Relaxed surfaces of Cu (Fm-3m)

Miller indices refer to the conventional cell with roughly a = 3.6 Å. A slab's termination, or an adsorbate's site, needn't be the most stable one. Unless it was free, the lattice is the bulk crystal's, which may come from another functional.

A (111) slab with O2H added as an adsorbate (Cu16HO2), relaxed in RPBE with the first 8 atoms held:
19
Lattice="5.1933 0 0 -2.5967 4.4976 0 0 0 20.5005" pbc="T T F"
Cu 0 0 5.856
Cu 2.597 0 5.856
Cu -1.298 2.249 5.856
Cu 1.298 2.249 5.856
Cu 0 1.499 7.953
Cu 2.597 1.499 7.953
Cu -1.298 3.748 7.953
Cu 1.298 3.748 7.953
Cu 1.3 0.738 10.031
Cu -0.011 3.007 10.036
Cu 2.609 3.006 10.031
Cu 3.898 0.751 10.1
Cu 1.297 2.254 12.03
Cu 2.634 0.03 12.171
Cu 5.16 0.023 12.168
Cu 3.891 2.209 12.171
O -1.312 3.766 13.512
O -1.495 3.897 15.054
H -0.706 3.395 15.341

A (111) slab with O2H added as an adsorbate (Cu16HO2), relaxed in RPBE with the first 8 atoms held:
19
Lattice="5.1933 0 0 -2.5967 4.4976 0 0 0 20.5005" pbc="T T F"
Cu 0 0 5.856
Cu 2.597 0 5.856
Cu -1.298 2.249 5.856
Cu 1.298 2.249 5.856
Cu 0 1.499 7.953
Cu 2.597 1.499 7.953
Cu -1.298 3.748 7.953
Cu 1.298 3.748 7.953
Cu 1.298 0.728 10.034
Cu -0.018 3.006 10.035
Cu 2.601 2.998 10.025
Cu 3.902 0.751 10.102
Cu 1.262 2.224 12.015
Cu 2.627 0.017 12.154
Cu 3.877 2.223 12.181
Cu 2.576 4.484 12.175
O -1.855 3.411 13.76
O -0.569 4.069 14.291
H 1.645 0.343 14.756
